Relaxed point defects in KInTe2 (I4/mcm)

Each is one defect in a periodic cell, named by the atoms that it adds and removes. Nearby atoms may have rearranged, and its site needn't be the most stable one. Unless it was free, the lattice is the bulk crystal's, which may come from another functional.

One K vacancy (In16K15Te32), relaxed in r2SCAN+rVV10:
63
Lattice="8.6033 -8.6033 7.3289 17.2066 0 14.6578 -17.2066 17.2066 0" pbc="T T T"
K -4.325 4.325 1.832
K -8.603 8.603 1.832
K -12.882 12.882 1.832
Te 2.811 -1.557 3.655
Te -5.83 7.107 3.687
Te -7.107 11.376 3.687
K 0 0 5.16
In 4.306 -0.034 5.487
K -4.294 4.31 5.497
In 0.034 4.306 5.487
In -4.297 8.637 5.506
In -8.637 12.909 5.506
K -8.603 8.603 5.833
Te 7.046 -5.793 7.339
Te 5.825 -1.525 7.345
Te 2.773 1.496 7.306
Te -1.496 2.773 7.306
Te 1.525 5.825 7.345
Te -2.782 7.095 7.327
Te -5.793 10.16 7.339
Te -7.095 14.425 7.327
In 8.603 -4.329 9.161
In 4.289 0 9.161
K 8.603 0 9.161
In 0 4.289 9.161
K 4.279 4.279 9.161
In -4.329 8.603 9.161
K 0 8.603 9.161
K -4.279 12.928 9.161
Te 10.16 -5.793 10.984
Te 7.095 -2.782 10.996
Te 11.381 -1.525 10.977
Te 5.825 1.525 10.977
Te 10.112 2.782 10.996
Te -1.525 5.825 10.977
Te 7.046 5.793 10.984
Te 2.782 7.095 10.996
Te -2.782 10.112 10.996
K 12.913 -4.31 12.826
K 8.603 0 12.826
In 12.901 -0.034 12.835
K 4.294 4.31 12.826
In 8.57 4.297 12.816
K 0 8.603 12.826
In 4.297 8.637 12.816
In 0.034 12.901 12.835
Te 10.099 5.83 14.635
Te 5.83 7.107 14.635
Te 15.698 -5.821 14.656
Te 14.396 -1.557 14.667
Te 11.385 1.508 14.656
Te 7.078 2.778 14.674
Te 2.778 10.128 14.674
Te 1.557 14.396 14.667
In 17.207 -4.274 16.49
In 12.932 0 16.49
In 8.603 4.314 16.49
In 4.314 8.603 16.49
Te 14.396 1.557 18.313
Te 10.128 2.778 18.306
Te 7.107 5.83 18.345
Te 5.83 10.099 18.345
K 21.5 -4.31 20.154
